Relaxed point defects in Mg2SnO4 (P4122)

Each is one defect in a periodic cell, named by the atoms that it adds and removes. Nearby atoms may have rearranged, and its site needn't be the most stable one. Unless it was free, the lattice is the bulk crystal's, which may come from another functional.

One Mg vacancy (Mg31O64Sn16, charge -2), loosely relaxed in r2SCAN:
111
Lattice="6.113 6.113 -8.6356 6.113 -6.113 -8.6356 -6.113 6.113 -8.6356" pbc="T T T"
Mg 4.766 6.137 -23.812
O 6.051 4.541 -23.663
O 4.562 3.177 -21.662
Mg 6.102 4.694 -21.588
O 4.563 6.014 -21.649
O 7.668 3.189 -21.509
O 2.908 4.573 -19.516
O 6.181 4.571 -19.497
O 6.181 1.544 -19.382
O 2.917 1.561 -19.354
O 9.024 1.559 -19.381
Sn 7.535 3.053 -19.42
O 2.934 7.668 -19.36
Mg 4.548 4.551 -18.352
O 7.641 0.104 -17.359
O 7.643 2.913 -17.364
O 1.712 3.041 -17.365
O 1.555 9.02 -17.359
Sn 2.985 1.418 -17.259
Mg 6.112 1.43 -17.274
Sn 9.238 1.421 -17.29
O 1.544 6.206 -17.342
Sn 3.061 7.546 -17.282
O 10.536 -0.07 -17.154
O 4.584 0.104 -17.189
O 4.58 2.912 -17.185
O 4.568 6.187 -17.205
Mg 1.542 4.59 -16.194
Mg 1.531 10.686 -16.194
O 6.043 1.544 -15.166
O 3.2 1.559 -15.168
O 9.307 1.56 -15.195
Sn -1.379 3.033 -15.166
O -0.085 7.656 -15.186
O 3.188 7.674 -15.196
O 6.041 -1.54 -15.053
Mg 4.696 0.011 -15.128
Sn 4.69 3.053 -15.128
O 6.043 4.571 -15.053
Mg -1.428 6.103 -15.113
Mg 4.695 6.109 -15.119
Sn -1.443 9.173 -15.102
O 3.193 -1.559 -15.031
O 9.292 -1.584 -15.016
O -0.062 4.593 -15.048
O 3.198 4.566 -15.034
O -0.095 1.541 -14.942
Mg 7.673 1.534 -14.052
Mg 1.557 1.537 -14.008
Mg 1.522 7.647 -14.033
O 4.546 -2.913 -13.051
Sn 3.054 -1.432 -12.954
O 4.567 -0.078 -13.028
O -1.556 3.22 -13.038
O 4.555 3.189 -13.039
Mg -0.013 4.692 -12.964
Sn 3.057 4.682 -12.958
Mg 6.121 4.694 -12.961
O -1.541 6.05 -13.025
O 4.561 6.032 -13.046
O 7.667 -2.893 -12.874
Mg 6.123 -1.421 -12.95
Sn 9.163 -1.436 -12.946
O 1.55 -0.082 -12.867
O 7.652 -0.064 -12.888
O 1.565 3.201 -12.862
O 7.661 3.178 -12.887
O 1.543 6.035 -12.885
Mg -1.521 1.545 -11.927
Mg 4.589 1.533 -11.88
Mg -1.562 7.646 -11.86
Mg 4.555 7.651 -11.904
O 2.913 -1.546 -10.879
O 6.173 -1.52 -10.865
O -3.182 4.53 -10.898
O 6.171 4.542 -10.886
O 0.069 4.574 -10.861
O 2.917 4.554 -10.882
Mg 1.416 -0.005 -10.794
Mg 7.538 -0.01 -10.8
Sn 1.424 3.066 -10.791
Sn 7.552 3.062 -10.812
Mg 1.415 6.124 -10.785
Sn 7.489 -3.081 -10.746
O 0.078 1.545 -10.73
O 6.195 1.543 -10.727
O 2.922 1.561 -10.715
Mg 4.569 -1.523 -9.719
Mg -1.563 4.619 -9.708
Mg 4.58 4.574 -9.719
O -4.426 6.042 -8.756
O 1.542 0.076 -8.708
O 1.552 2.926 -8.713
O 4.567 0.092 -8.571
Mg -0.002 1.416 -8.639
Sn 3.052 1.434 -8.629
Mg 6.112 1.424 -8.639
O -1.554 2.927 -8.565
O 4.557 2.908 -8.555
O 4.4 -3.071 -8.547
Mg 1.563 -1.561 -7.562
Mg 1.56 4.618 -7.57
O 3.176 1.554 -6.551
O -0.079 1.545 -6.548
Sn -1.427 3.065 -6.487
O 3.202 -1.54 -6.398
Mg 1.518 1.545 -5.349
Sn 3.062 -1.436 -4.333
O 1.548 -0.1 -4.263
O 0.093 1.541 -2.334
Mg 1.345 0.024 -2.1

One Mg vacancy (Mg31O64Sn16, charge -1, atomic moments summing to 0.8 μB), loosely relaxed in r2SCAN:
111
Lattice="6.113 6.113 -8.6356 6.113 -6.113 -8.6356 -6.113 6.113 -8.6356" pbc="T T T"
Mg 4.744 6.13 -23.784
O 6.039 4.55 -23.668
O 4.556 3.181 -21.663
O 4.56 6.018 -21.654
Mg 6.103 4.695 -21.588
O 7.666 3.187 -21.511
O 2.909 4.569 -19.512
O 6.177 4.573 -19.501
O 6.181 1.539 -19.372
O 9.026 1.559 -19.37
Sn 7.527 3.057 -19.426
O 2.933 7.67 -19.36
O 2.907 1.554 -19.344
Mg 4.555 4.566 -18.351
O 7.665 0.096 -17.351
O 7.642 2.918 -17.362
O 1.689 3.033 -17.363
O 1.555 9.026 -17.359
Mg 6.112 1.431 -17.274
Sn 3.004 1.461 -17.259
Sn 9.218 1.459 -17.289
O 1.543 6.203 -17.345
Sn 3.058 7.542 -17.282
O 10.547 -0.058 -17.167
O 4.556 0.096 -17.198
O 4.582 2.918 -17.187
O 4.569 6.19 -17.202
Mg 1.545 4.597 -16.191
Mg 1.53 10.658 -16.171
O 6.043 1.539 -15.177
O 3.197 1.559 -15.177
O 9.317 1.555 -15.204
Sn -1.386 3.044 -15.162
O -0.08 7.656 -15.186
O 3.189 7.676 -15.197
O 6.038 -1.537 -15.054
Mg 4.691 0.007 -15.121
Sn 4.698 3.057 -15.123
Mg -1.426 6.108 -15.113
Mg 4.696 6.11 -15.118
Sn -1.441 9.165 -15.101
O 3.191 -1.557 -15.031
O 9.299 -1.571 -15.024
O -0.092 1.533 -14.972
O -0.062 4.588 -15.047
O 3.201 4.561 -15.034
O 6.047 4.573 -15.049
Mg 7.671 1.533 -14.052
Mg 1.567 1.538 -14.002
Mg 1.525 7.644 -14.034
O 4.547 -2.913 -13.046
Sn 3.053 -1.433 -12.951
Mg 6.118 -1.419 -12.953
O 4.564 -0.077 -13.029
O -1.552 3.208 -13.043
O 4.557 3.187 -13.038
Mg -0.007 4.693 -12.961
Sn 3.057 4.68 -12.96
Mg 6.12 4.695 -12.961
O -1.542 6.045 -13.022
O 4.562 6.031 -13.041
O 7.662 -2.905 -12.87
Sn 9.16 -1.439 -12.941
O 1.548 -0.082 -12.872
O 7.653 -0.068 -12.891
O 1.564 3.2 -12.867
O 7.668 3.182 -12.886
O 1.546 6.035 -12.884
Mg -1.523 1.54 -11.913
Mg 4.586 1.531 -11.879
Mg -1.56 7.645 -11.861
Mg 4.542 7.651 -11.912
O 2.91 -1.551 -10.877
O 6.174 -1.524 -10.866
O -3.188 4.543 -10.889
O 0.072 4.576 -10.86
O 2.92 4.556 -10.881
O 6.183 4.55 -10.881
Sn 7.497 -3.068 -10.75
Mg 1.415 -0.004 -10.795
Mg 7.537 -0.005 -10.8
Sn 1.424 3.065 -10.795
Sn 7.551 3.053 -10.813
Mg 1.42 6.12 -10.792
O 0.077 1.546 -10.729
O 6.192 1.543 -10.727
O 2.922 1.563 -10.715
Mg 4.567 -1.516 -9.722
Mg 4.581 4.546 -9.741
Mg -1.554 4.601 -9.715
O 1.542 0.078 -8.711
O 1.555 2.927 -8.715
O -4.44 6.057 -8.745
O 4.422 -3.082 -8.55
O 4.568 0.09 -8.568
Mg -0.001 1.417 -8.639
Sn 3.054 1.429 -8.63
Mg 6.112 1.422 -8.639
O -1.557 2.927 -8.562
O 4.557 2.912 -8.554
Mg 1.557 -1.547 -7.563
Mg 1.552 4.601 -7.562
O 3.177 1.556 -6.551
O -0.078 1.546 -6.548
Sn -1.427 3.064 -6.482
O 3.202 -1.545 -6.401
Mg 1.521 1.54 -5.364
Sn 3.064 -1.439 -4.337
O 1.551 -0.095 -4.258
O 0.088 1.531 -2.304
Mg 1.367 0.016 -2.129

One Sn vacancy (Mg32O64Sn15, charge -3, atomic moments summing to 0.8 μB), loosely relaxed in r2SCAN:
111
Lattice="6.113 6.113 -8.6356 6.113 -6.113 -8.6356 -6.113 6.113 -8.6356" pbc="T T T"
Mg 4.697 6.118 -23.755
O 6.039 4.561 -23.67
O 4.573 3.199 -21.683
O 4.569 6.03 -21.67
Mg 6.115 4.693 -21.59
O 7.673 3.188 -21.505
Mg 4.573 7.64 -20.524
O 2.956 4.615 -19.514
O 6.206 4.587 -19.523
O 6.201 1.538 -19.403
O 9.037 1.552 -19.363
Sn 7.538 3.056 -19.417
O 2.927 7.675 -19.353
Sn 1.518 3.013 -19.321
Mg 4.592 4.576 -18.345
O 7.65 0.085 -17.359
O 7.711 2.928 -17.365
O 1.555 9.02 -17.353
Mg 5.956 1.443 -17.31
Sn 9.17 1.431 -17.274
O 1.322 3.07 -17.34
O 1.537 6.212 -17.342
Sn 3.057 7.54 -17.273
O 10.69 0.085 -17.187
Mg 0.157 1.445 -17.237
O 4.792 3.07 -17.207
O 4.577 6.212 -17.204
Mg 7.578 4.549 -16.187
Mg 1.522 4.575 -16.202
Mg 4.594 0.065 -15.157
O 6.045 1.536 -15.191
O 9.303 1.552 -15.185
Sn 4.596 3.012 -15.227
O -0.077 7.66 -15.185
O 3.187 7.675 -15.193
O -0.087 1.538 -15.144
Sn -1.425 3.056 -15.129
Mg -1.426 6.112 -15.111
Mg 4.697 6.095 -15.108
Sn -1.437 9.176 -15.112
O 3.178 -1.589 -15.007
O 9.299 -1.553 -15.047
O 6.028 -1.547 -15.016
O -0.092 4.587 -15.025
O 3.158 4.615 -15.033
O 6.004 4.561 -15.014
O 3.259 1.551 -14.933
Mg 1.573 1.538 -14.059
Mg 7.619 1.536 -14.062
Mg 1.541 7.64 -14.022
O 4.544 -2.944 -13.03
O 4.593 -0.117 -12.976
O -1.56 3.188 -13.042
O 4.569 3.239 -13.019
Mg -0.002 4.693 -12.957
Sn 3.073 4.676 -12.967
Mg 6.095 4.677 -12.976
O -1.543 6.029 -13.038
O 4.557 6.062 -13.02
O 7.658 -2.873 -12.893
Sn 3.07 -1.429 -12.938
Mg 6.132 -1.435 -12.936
Sn 9.155 -1.438 -12.945
O 1.543 -0.083 -12.873
O 7.671 -0.051 -12.892
O 1.541 3.199 -12.864
O 7.682 3.169 -12.883
O 1.546 6.03 -12.877
Mg 4.577 1.554 -11.941
Mg -1.572 7.65 -11.852
O -3.258 7.664 -10.979
O 2.935 -1.559 -10.859
O 6.223 -1.551 -10.898
O -3.176 4.525 -10.903
O 0.075 4.561 -10.878
O 2.928 4.56 -10.864
O 6.199 4.567 -10.895
Mg 1.426 -0.001 -10.801
Mg 7.53 -0.018 -10.803
Sn 1.437 3.063 -10.799
Sn 7.54 3.063 -10.806
Mg 1.417 6.119 -10.792
Mg -4.593 6.178 -10.757
O 6.181 -4.576 -10.721
O 0.078 1.547 -10.726
O 6.182 1.548 -10.735
O 2.926 1.556 -10.718
Mg 4.649 -1.564 -9.725
Mg -1.555 4.564 -9.736
Mg 4.62 4.612 -9.721
O -4.722 6.006 -8.768
O 1.54 0.077 -8.706
O 1.555 2.925 -8.714
O 4.574 0.077 -8.57
Mg -0.002 1.424 -8.628
Sn 3.057 1.426 -8.637
Mg 6.116 1.424 -8.648
O -1.553 2.907 -8.559
O 4.559 2.925 -8.562
O 4.516 -3.185 -8.546
O -1.388 6.004 -8.507
Mg 1.493 4.611 -7.554
Mg -4.556 4.563 -7.538
O 3.188 1.556 -6.557
O -0.068 1.547 -6.541
Sn -1.425 3.062 -6.471
O 3.178 -1.559 -6.416
Mg 1.536 1.555 -5.335
Sn 3.043 -1.43 -4.337
O 1.52 -0.117 -4.3
Mg -1.505 1.537 -3.215

One interstitial O atom (Mg32O65Sn16, charge -2), loosely relaxed in r2SCAN:
113
Lattice="6.113 6.113 -8.6356 6.113 -6.113 -8.6356 -6.113 6.113 -8.6356" pbc="T T T"
Mg 4.668 6.08 -23.718
O 4.531 3.148 -21.663
O 4.545 6.008 -21.652
Mg 6.098 4.67 -21.585
O 7.667 3.182 -21.506
Mg 4.564 7.629 -20.509
O 6.177 4.583 -19.562
O 2.884 4.534 -19.519
Sn 7.535 3.078 -19.396
O 2.884 1.559 -19.327
O 6.182 1.559 -19.332
O 2.915 7.652 -19.341
Mg 4.62 4.495 -18.209
O 1.175 2.811 -17.418
O 8.1 2.989 -17.443
O 7.649 0.084 -17.328
Sn 9.234 1.366 -17.314
O 1.542 6.164 -17.346
Sn 3.047 7.526 -17.251
O 1.536 9.008 -17.345
O 10.678 -0.031 -17.187
O 4.522 0.246 -17.208
Sn 2.887 1.498 -17.208
Mg 6.168 1.474 -17.213
O 4.574 6.235 -17.157
O 5.808 3.418 -17.051
O 3.44 3.422 -16.998
Mg 1.701 4.434 -16.29
Mg 7.405 4.467 -16.289
Mg 1.501 10.66 -16.177
Sn 4.715 3.236 -15.292
O -0.091 1.473 -15.155
O 9.313 1.501 -15.201
O -0.089 7.622 -15.178
O 3.169 7.73 -15.173
O 6.001 -1.479 -15.071
Mg 4.649 0.105 -15.088
O 3.166 1.569 -15.144
O 6.002 1.582 -15.126
Sn -1.413 3.022 -15.148
O -0.04 4.521 -15.067
Mg -1.412 6.053 -15.127
Sn -1.457 9.122 -15.1
O 3.162 -1.518 -15.045
Mg 4.678 6.192 -15.017
O -0.106 10.637 -15.029
O 3.175 4.737 -14.918
O 6.051 4.743 -14.849
Mg 1.525 1.548 -14.016
Mg 7.637 1.532 -14.047
Mg 1.52 7.615 -14.009
O 4.541 -2.889 -13.056
O 4.538 3.217 -13.054
Sn 3.032 -1.413 -12.957
Mg 6.087 -1.397 -12.968
O 4.546 -0.066 -13.024
O -1.557 3.167 -13.045
Mg 0.001 4.671 -12.966
O -1.549 6.013 -13.024
O 7.629 -2.934 -12.891
Sn 9.148 -1.461 -12.93
O 1.515 -0.071 -12.892
O 7.647 -0.083 -12.891
O 7.676 3.163 -12.86
Sn 3.061 4.69 -12.915
Mg 6.079 4.707 -12.896
O 4.55 6.074 -12.937
O 1.53 3.19 -12.842
O 1.509 6.027 -12.84
Mg 4.569 1.564 -11.916
Mg -1.559 7.621 -11.838
O 2.925 -1.527 -10.904
O 6.137 -1.544 -10.898
O -3.188 4.546 -10.874
Sn 7.467 -3.082 -10.798
Mg 1.389 -0.001 -10.806
Mg 7.519 -0.029 -10.792
Sn 7.553 3.039 -10.795
Sn 1.403 3.064 -10.776
O 2.9 4.543 -10.833
O 6.192 4.539 -10.838
O 0.051 4.583 -10.832
Mg 1.396 6.128 -10.793
O 2.91 7.607 -10.767
O 0.055 1.549 -10.715
O 6.18 1.534 -10.729
O 2.908 1.562 -10.713
Mg 4.546 -1.602 -9.691
Mg 4.57 4.507 -9.724
Mg -1.565 4.673 -9.686
Mg 6.05 -4.8 -8.673
O 1.505 0.069 -8.719
O 1.548 2.913 -8.698
O -4.603 6.127 -8.71
O 4.624 -3.284 -8.573
O 4.557 0.036 -8.567
Mg -0.018 1.427 -8.62
Sn 3.038 1.378 -8.633
Mg 6.103 1.369 -8.636
O -1.589 2.977 -8.567
O 4.542 2.872 -8.548
Mg 1.522 4.58 -7.549
O 3.171 1.515 -6.552
O -0.093 1.613 -6.537
Sn -1.454 3.112 -6.5
O 3.179 -1.603 -6.415
O 3.169 4.517 -6.385
Mg 1.508 1.498 -5.388
Sn 3.042 -1.46 -4.344
O 1.567 -0.082 -4.21
Mg -1.572 1.572 -3.254
Mg 1.432 -0.016 -2.162
O 0.041 1.47 -2.168

One interstitial O atom (Mg32O65Sn16, charge -1, atomic moments summing to 0.9 μB), loosely relaxed in r2SCAN:
113
Lattice="6.113 6.113 -8.6356 6.113 -6.113 -8.6356 -6.113 6.113 -8.6356" pbc="T T T"
O 6.01 4.538 -23.667
Mg 4.673 6.091 -23.726
O 4.534 3.161 -21.659
O 4.549 6.02 -21.655
Mg 6.102 4.682 -21.595
O 7.667 3.18 -21.514
Mg 4.565 7.638 -20.511
O 6.19 4.585 -19.566
O 2.896 4.553 -19.525
O 9.023 1.521 -19.376
Sn 7.535 3.067 -19.419
O 2.885 1.548 -19.324
O 6.186 1.544 -19.345
O 2.914 7.661 -19.344
Mg 4.61 4.584 -18.317
O 1.285 2.85 -17.372
O 7.909 2.942 -17.388
O 7.661 0.06 -17.334
Sn 9.206 1.386 -17.294
O 1.542 6.17 -17.342
Sn 3.043 7.534 -17.259
O 1.537 9.017 -17.346
O 10.678 0.009 -17.19
O 4.537 0.193 -17.206
Sn 2.926 1.441 -17.223
Mg 6.17 1.408 -17.235
O 4.572 6.231 -17.171
O 3.621 3.345 -17.075
O 5.698 3.353 -17.126
Mg 1.629 4.497 -16.241
Mg 7.483 4.527 -16.23
Mg 1.502 10.659 -16.175
O -0.095 1.503 -15.165
O 9.305 1.519 -15.197
O 3.175 1.564 -15.156
Sn 4.688 3.165 -15.194
O -0.092 7.634 -15.178
O 3.175 7.71 -15.179
O 6.009 -1.5 -15.06
Mg 4.661 0.064 -15.086
O 6.003 1.571 -15.145
Sn -1.432 3.04 -15.134
O -0.061 4.541 -15.059
Mg -1.425 6.075 -15.12
Sn -1.455 9.138 -15.097
O 9.286 -1.583 -15.025
O 3.168 -1.526 -15.042
Mg 4.674 6.165 -15.044
O 3.171 4.667 -14.94
O 6.032 4.678 -14.889
Mg 1.52 1.545 -14.017
Mg 7.637 1.532 -14.04
Mg 1.52 7.624 -14.021
O 4.545 -2.902 -13.042
Sn 3.039 -1.425 -12.953
Mg 6.095 -1.405 -12.96
O 4.55 -0.072 -13.016
O -1.565 3.178 -13.041
O 4.534 3.2 -13.038
Mg -0.007 4.681 -12.96
O -1.558 6.021 -13.024
O 4.547 6.062 -12.957
O 7.64 -2.932 -12.88
Sn 9.151 -1.449 -12.944
O 1.529 -0.074 -12.893
O 7.646 -0.079 -12.891
O 1.531 3.191 -12.851
O 7.665 3.172 -12.863
Sn 3.051 4.688 -12.916
Mg 6.082 4.705 -12.906
O 1.515 6.032 -12.853
Mg 4.567 1.548 -11.89
Mg -1.558 7.627 -11.847
O 2.921 -1.548 -10.887
O 6.157 -1.542 -10.885
O -3.197 4.552 -10.87
Sn 7.498 -3.065 -10.79
Mg 1.402 0.001 -10.806
Mg 7.523 -0.016 -10.794
Sn 7.544 3.044 -10.793
Sn 1.406 3.06 -10.782
O 2.905 4.544 -10.84
O 6.182 4.546 -10.845
O 0.054 4.577 -10.842
Mg 1.405 6.115 -10.796
O 0.058 1.546 -10.718
O 6.18 1.536 -10.723
O 2.905 1.556 -10.71
Mg 4.562 -1.571 -9.702
Mg 4.569 4.528 -9.711
Mg -1.558 4.634 -9.698
Mg 6.058 -4.75 -8.656
O 1.508 0.067 -8.713
O 1.544 2.91 -8.703
O -4.615 6.137 -8.705
O 4.58 -3.246 -8.571
O 4.555 0.051 -8.565
Mg -0.015 1.43 -8.623
Sn 3.036 1.391 -8.632
Mg 6.103 1.383 -8.633
O -1.584 2.96 -8.557
O 4.539 2.885 -8.545
Mg 1.524 4.566 -7.545
O 3.171 1.528 -6.552
O -0.094 1.589 -6.536
Sn -1.45 3.097 -6.484
O 3.163 -1.586 -6.41
Mg 1.512 1.513 -5.388
Sn 3.037 -1.45 -4.334
O 1.548 -0.079 -4.222
Mg -1.559 1.561 -3.241
Mg 1.411 -0.014 -2.166
O 0.051 1.503 -2.128

One interstitial Sn atom (Mg32O64Sn17, charge +4), loosely relaxed in r2SCAN:
113
Lattice="6.113 6.113 -8.6356 6.113 -6.113 -8.6356 -6.113 6.113 -8.6356" pbc="T T T"
Mg 4.687 6.074 -23.779
O 4.518 3.161 -21.678
O 4.521 6.046 -21.702
Mg 6.068 4.74 -21.586
O 7.576 3.301 -21.476
Mg 4.595 7.608 -20.491
O 2.844 4.518 -19.54
O 6.094 4.589 -19.488
O 2.944 1.49 -19.351
O 6.193 1.512 -19.38
O 9.022 1.599 -19.366
Sn 7.446 3.086 -19.416
O 2.914 7.585 -19.338
Mg 4.502 4.55 -18.328
O 1.493 2.884 -17.438
O 7.727 2.927 -17.356
O 1.576 8.966 -17.353
Sn 3.082 1.377 -17.263
Mg 6.094 1.378 -17.273
Sn 9.115 1.373 -17.309
Mg 0.006 7.614 -17.277
Sn 3.117 7.562 -17.294
O 4.576 0.033 -17.199
O 10.666 0.095 -17.23
O 4.534 2.885 -17.2
O 1.497 6.101 -17.171
O 4.548 6.165 -17.179
Sn 0.303 4.472 -17.143
Mg 7.662 4.546 -16.158
Mg 1.532 10.664 -16.216
O 9.279 1.534 -15.25
O 3.188 1.535 -15.201
O 6.03 1.512 -15.207
O -0.098 1.555 -15.222
O 3.059 7.534 -15.189
O -0.03 7.584 -15.162
Mg 4.693 -0.024 -15.132
Sn 4.689 3.03 -15.114
O 0.012 4.595 -15.146
Mg 1.763 5.752 -15.15
Mg 4.756 6.055 -15.084
Sn -1.429 9.138 -15.104
O -0.087 10.646 -15.07
Sn -1.501 2.971 -15.031
O 6.07 4.524 -15.029
O 3.263 4.556 -14.95
Mg -1.481 6.127 -15.036
Mg 7.613 1.509 -14.055
Mg 1.531 1.584 -14.062
Mg 1.486 7.878 -13.899
Mg 6.087 -1.444 -13.066
O 1.582 6.007 -13.103
O 4.501 -2.919 -13.014
Sn 2.985 -1.374 -13.008
Sn 9.151 -1.443 -13
O 4.57 -0.116 -13.005
O 4.616 3.137 -13.014
O -1.497 3.176 -13.01
Mg 6.153 4.657 -12.956
O -1.497 5.989 -13.017
O 4.613 6.007 -12.988
O 7.602 -2.931 -12.937
O 7.606 -0.123 -12.91
O 1.487 -0.018 -12.919
O 7.721 3.149 -12.875
Mg 0.016 4.648 -12.868
Sn 3.157 4.612 -12.87
Sn -3.034 4.662 -12.913
O 1.577 3.206 -12.847
Mg 4.604 1.503 -11.872
Mg -1.528 7.613 -11.877
Mg 4.571 7.624 -11.884
O 2.744 -1.503 -10.959
Sn 7.605 -3.195 -10.931
Mg 7.575 0.012 -10.909
O -3.172 4.497 -10.852
O 0.103 4.569 -10.855
Mg 1.349 0.01 -10.819
Sn 1.433 3.037 -10.77
Sn 7.55 3.02 -10.809
O 6.2 4.521 -10.85
O 2.917 4.571 -10.838
Mg 1.421 6.104 -10.794
O 6.19 -4.607 -10.747
O 0.064 1.545 -10.685
O 2.953 1.528 -10.696
O 6.219 1.479 -10.699
O 6.185 -1.582 -10.569
Mg 4.222 -1.515 -9.877
Mg -1.508 4.552 -9.7
Mg 4.587 4.551 -9.708
Mg 6.121 -4.795 -8.666
O 1.607 0.03 -8.696
O 1.571 2.881 -8.701
O -4.561 6.168 -8.714
O 1.515 6.153 -8.724
O 4.724 -0.083 -8.567
Mg 0.02 1.382 -8.611
Sn 3.065 1.414 -8.64
O 4.58 2.856 -8.552
O 4.738 -2.995 -8.538
O -1.549 2.899 -8.523
Mg 1.508 4.544 -7.571
O 3.221 1.494 -6.574
O -0.11 1.511 -6.536
Sn -1.452 3.021 -6.451
O 3.248 -1.587 -6.378
O -2.951 4.496 -6.415
O -0.106 4.534 -6.434
O 3.184 4.52 -6.431
Mg 1.522 1.481 -5.431
O 1.579 -0.098 -4.238
Mg 1.426 -0.066 -2.151

One interstitial Sn atom (Mg32O64Sn17, charge +2), loosely relaxed in r2SCAN:
113
Lattice="6.113 6.113 -8.6356 6.113 -6.113 -8.6356 -6.113 6.113 -8.6356" pbc="T T T"
Mg 4.7 6.163 -23.786
O 5.992 4.602 -23.721
O 4.559 3.213 -21.674
O 4.527 6.072 -21.719
O 7.648 3.252 -21.59
Mg 6.1 4.75 -21.643
Sn 3.074 4.682 -21.542
Mg 4.568 7.656 -20.51
O 6.153 4.641 -19.564
O 6.161 1.637 -19.479
O 9.039 1.673 -19.476
Sn 7.514 3.141 -19.52
O 2.902 4.551 -19.501
O 2.895 1.567 -19.368
O 2.904 7.658 -19.345
Mg 4.578 4.612 -18.368
O 7.62 0.323 -17.623
Mg 6.028 1.597 -17.459
Sn 9.224 1.611 -17.435
O 1.543 2.934 -17.36
O 7.659 3.021 -17.438
O 1.529 0.102 -17.327
Mg 0 1.451 -17.27
Sn 3.037 1.457 -17.285
O 1.529 6.176 -17.337
Sn 3.042 7.513 -17.279
O 1.542 9.006 -17.291
O 4.591 0.132 -17.205
O 10.616 0.146 -17.217
O 4.538 2.966 -17.212
O 4.581 6.193 -17.18
Mg 1.522 4.579 -16.183
Mg 1.5 10.709 -16.207
Sn 7.545 -0.254 -15.69
O 9.261 1.644 -15.264
O 6.057 1.549 -15.202
O -0.101 1.582 -15.203
O 3.183 1.591 -15.208
O -0.126 7.621 -15.171
O 3.184 7.62 -15.183
O 3.163 -1.525 -15.066
Mg 4.564 0.04 -15.126
Sn -1.443 3.103 -15.117
Sn 4.67 3.092 -15.127
Mg -1.468 6.094 -15.101
Mg 4.722 6.106 -15.113
Sn -1.409 9.153 -15.116
O -0.091 4.593 -15.04
O 3.195 4.573 -15.046
O 6.058 4.574 -15.028
Mg 1.512 1.591 -14.051
Mg 1.504 7.662 -14.05
Mg 7.663 1.669 -13.875
O 4.525 -2.892 -13.052
O 4.567 -0.05 -13.068
O 7.652 -2.943 -12.95
Sn 3.03 -1.376 -12.98
O -1.567 3.184 -13.029
O 4.558 3.2 -13.047
Mg -0.008 4.712 -12.976
Sn 3.053 4.704 -12.97
O 4.592 6.046 -13.047
O -1.591 6.055 -13.032
Mg 6.06 -1.415 -12.907
O 7.646 -0.078 -12.855
O 1.523 -0.027 -12.929
O 1.548 3.229 -12.889
Sn -3.041 4.648 -12.883
Mg 6.082 4.651 -12.889
O 1.536 6.054 -12.94
O 7.646 3.22 -12.782
Mg 4.569 1.558 -11.887
Mg -1.577 7.671 -11.908
O 2.909 -1.486 -10.916
O 6.179 -1.54 -10.885
O 0.055 4.616 -10.894
O 2.901 4.604 -10.895
Mg 1.383 6.188 -10.935
Sn 7.521 -3.054 -10.798
Mg 7.513 0.006 -10.774
Mg 1.398 0.052 -10.846
O 0.064 1.585 -10.752
O 2.907 1.587 -10.758
Sn 1.414 3.113 -10.803
O -3.19 4.536 -10.802
O 6.147 4.555 -10.785
O 6.175 -4.563 -10.741
O 6.167 1.534 -10.709
Sn 7.513 3.062 -10.716
Mg 4.566 -1.483 -9.755
Mg -1.513 4.59 -9.687
Mg 4.509 4.593 -9.681
O 1.525 0.076 -8.749
Mg -0.027 1.405 -8.712
Sn 3.054 1.404 -8.705
O 1.534 2.871 -8.734
O 4.595 -3.106 -8.588
Mg 6.097 1.396 -8.622
O 4.533 2.899 -8.551
O 4.544 0.069 -8.536
O -1.575 2.901 -8.541
Mg 1.536 -1.503 -7.569
Mg 1.487 3.161 -6.813
O 3 1.657 -6.563
O 0.034 1.662 -6.523
Sn -1.557 3.025 -6.472
O 3.155 -1.532 -6.357
O 3.142 4.414 -6.376
O -0.117 4.469 -6.417
Mg 1.51 1.319 -5.173
O 1.515 -0.189 -4.108
Mg -1.528 1.553 -3.286
Mg 1.384 -0.031 -2.094
